Relaxed structures: Pmmn Cu3Al(100) on I41/a BaAu2O4(110)

2 cells of Cu3Al(100) on 1 of BaAu2O4(110), with [011] along [1-11]; the film is strained by +1.0% and +0.9% in the plane and −0.4% along its normal. The learned potential PET-MAD placed the film on the substrate, for up to three pairs of terminations. DFT then relaxed up to 6 Å on each side of the interface, with the rest of the substrate held and the rest of the film rigid, and the same atoms of each slab alone.

The interface (12 Al, 16 Au, 8 Ba, 36 Cu and 32 O atoms), relaxed in r2SCAN+rVV10:
104
Lattice="6.8618 0 0 -0.8444 6.8096 0 0 0 43.2" pbc="T T F"
Au 3.118 5.536 6.674
O 4.767 0.606 6.777
O 3.661 3.666 6.906
Ba 6.115 3.21 7.304
O 1.512 4.972 7.781
O 5.948 5.922 7.957
Au 0.81 6.715 8.533
Au 4.301 6.786 8.681
O 0.833 1.652 9.087
O 3.366 0.697 9.305
Ba 2.927 3.365 9.557
O 5.728 3.297 10.024
O 4.402 5.716 10.389
Au 6.641 1.679 10.803
Au 6.224 5.074 10.848
O 1.195 4.465 11.383
O 0.711 0.069 11.576
Ba 3.431 0 11.949
O 3.007 2.678 12.334
O 5.55 1.673 12.495
Au 1.293 3.405 13.085
Au 4.724 3.405 13.085
O 3.898 5.136 13.674
O -0.42 4.132 13.835
Ba 0 0 14.22
O 1.865 6.718 14.606
O 1.4 2.309 14.767
Au 3.22 1.702 15.356
Au 2.798 5.107 15.356
O 5.04 1.096 15.946
O 3.73 3.496 16.107
Ba -0.422 3.405 16.492
O 6.015 6.082 16.878
O 1.697 5.078 17.038
Au 1.715 0 17.628
Au 5.146 0 17.628
O 0.889 1.732 18.218
O 3.433 0.727 18.378
Ba 3.021 3.418 18.744
O 5.764 3.314 19.191
O 4.439 5.718 19.312
Au -0.131 1.717 19.922
Au -0.564 5.119 19.877
O 1.238 4.547 20.41
O 0.808 0.099 20.652
Ba 2.673 6.734 20.948
O 3.25 2.676 21.388
O 5.687 1.634 21.638
Au 4.909 3.362 22.241
Au 1.565 3.268 22.303
O 4.099 5.108 22.803
O -0.219 4.019 23.133
Ba 0.038 0.026 23.184
Au 2.908 1.621 24.161
Cu 2.943 4.677 24.162
Al -0.097 3.828 24.913
O -0.121 2.095 25.141
O 1.321 5.023 25.155
Al 2.367 6.46 25.924
Cu 4.551 5.003 26.111
Cu 5.658 0.833 26.196
Cu 3.876 2.611 26.246
Cu 1.399 1.563 26.259
Cu -0.118 5.933 26.397
Cu 3.838 6.483 28.1
Cu 2.804 1.38 28.195
Cu 0.875 3.1 28.246
Al 3.293 3.959 28.177
Al 0.292 0.561 28.3
Cu 5.241 2.236 28.269
Cu 5.817 4.719 28.254
Cu 1.417 5.652 28.276
Cu 5.697 0.768 30.306
Cu 1.341 1.642 30.322
Cu 3.765 2.51 30.31
Al 6.253 3.331 30.315
Cu 1.865 4.196 30.311
Cu 4.33 5.061 30.26
Cu -0.068 5.897 30.316
Al 2.427 6.767 30.291
Al 0.339 0.529 32.381
Cu 2.814 1.387 32.379
Cu 5.277 2.236 32.379
Cu 0.886 3.094 32.38
Al 3.348 3.934 32.381
Cu 5.823 4.792 32.379
Cu 1.424 5.641 32.379
Cu 3.894 6.499 32.38
Cu 5.734 0.8 34.438
Cu 1.332 1.651 34.432
Cu 3.793 2.508 34.438
Al 6.271 3.357 34.447
Cu 1.881 4.205 34.438
Cu 4.341 5.055 34.432
Cu -0.06 5.913 34.438
Al 2.418 6.762 34.447
Cu 2.804 1.386 36.497
Cu 5.278 2.241 36.496
Cu 0.881 3.092 36.497
Cu 5.812 4.79 36.497
Cu 1.425 5.645 36.496
Cu 3.889 6.497 36.497
Al 0.342 0.536 36.585
Al 3.351 3.941 36.585

The slab of I41/a BaAu2O4(110) alone (16 Au, 8 Ba and 32 O atoms), relaxed in r2SCAN+rVV10:
56
Lattice="6.8618 0 0 -0.8444 6.8096 0 0 0 30.72" pbc="T T F"
Au 3.118 5.536 6.644
O 4.767 0.606 6.747
O 3.661 3.666 6.876
Ba 6.115 3.21 7.274
O 1.512 4.972 7.75
O 5.948 5.922 7.926
Au 0.81 6.715 8.502
Au 4.301 6.786 8.651
O 0.833 1.652 9.057
O 3.366 0.697 9.274
Ba 2.927 3.365 9.526
O 5.728 3.297 9.994
O 4.402 5.716 10.359
Au 6.641 1.679 10.773
Au 6.224 5.074 10.818
O 1.195 4.465 11.352
O 0.711 0.069 11.546
Ba 3.431 0 11.918
O 3.007 2.678 12.304
O 5.55 1.673 12.464
Au 1.293 3.405 13.054
Au 4.724 3.405 13.054
O 3.898 5.136 13.644
O -0.42 4.132 13.804
Ba 0 0 14.19
O 1.865 6.718 14.575
O 1.4 2.309 14.736
Au 3.22 1.702 15.326
Au 2.798 5.107 15.326
O 5.04 1.096 15.915
O 3.73 3.496 16.076
Ba -0.422 3.405 16.462
O 6.015 6.082 16.847
O 1.697 5.078 17.008
Au 1.715 0 17.598
Au 5.146 0 17.598
O 0.889 1.732 18.187
O 3.433 0.727 18.348
Ba 3.001 3.442 18.762
O 5.765 3.351 19.14
O 4.432 5.719 19.274
Au -0.197 1.741 19.905
Au -0.617 5.132 19.924
O 1.187 4.558 20.583
O 0.687 0.119 20.694
Ba 3.418 0.074 20.835
O 3.092 2.772 21.38
O 5.575 1.742 21.605
Au 1.372 3.345 22.211
Au 4.785 3.475 22.224
O 3.876 5.327 22.568
O -0.338 4.104 22.989
Ba 5.99 6.794 23.308
O 1.635 2.011 23.707
Au 3.129 0.666 23.796
O 3.605 5.887 23.922

The strained slab of Pmmn Cu3Al(100) alone (12 Al and 36 Cu atoms), relaxed in r2SCAN+rVV10:
48
Lattice="6.8618 0 0 -0.8444 6.8096 0 0 0 24" pbc="T T F"
Al 6.345 3.345 6.715
Al 2.492 6.75 6.715
Cu 5.814 0.804 6.825
Cu 1.419 1.654 6.816
Cu 3.888 2.506 6.825
Cu 1.961 4.208 6.825
Cu 4.428 5.059 6.816
Cu 0.035 5.911 6.824
Al 0.446 0.553 8.875
Cu 2.926 1.398 8.874
Cu 5.387 2.262 8.899
Cu 0.979 3.118 8.875
Al 3.454 3.957 8.875
Cu 5.935 4.802 8.874
Cu 1.534 5.667 8.899
Cu 3.988 6.523 8.874
Cu 5.824 0.807 10.953
Cu 1.435 1.673 10.951
Cu 3.889 2.517 10.952
Al 6.364 3.368 10.959
Cu 1.971 4.211 10.953
Cu 4.443 5.078 10.951
Cu 0.035 5.922 10.952
Al 2.511 6.773 10.959
Al 0.445 0.551 13.034
Cu 2.92 1.41 13.031
Cu 5.383 2.259 13.031
Cu 0.992 3.117 13.033
Al 3.454 3.956 13.034
Cu 5.929 4.814 13.031
Cu 1.53 5.663 13.031
Cu 4 6.521 13.033
Cu 5.84 0.822 15.091
Cu 1.438 1.673 15.085
Cu 3.899 2.53 15.09
Al 6.377 3.379 15.099
Cu 1.987 4.227 15.091
Cu 4.447 5.078 15.085
Cu 0.046 5.935 15.09
Al 2.524 6.784 15.099
Cu 2.91 1.408 17.149
Cu 5.384 2.263 17.148
Cu 5.919 4.813 17.149
Cu 1.531 5.668 17.148
Al 0.448 0.559 17.238
Cu 0.987 3.114 17.15
Al 3.457 3.964 17.238
Cu 3.995 6.519 17.15
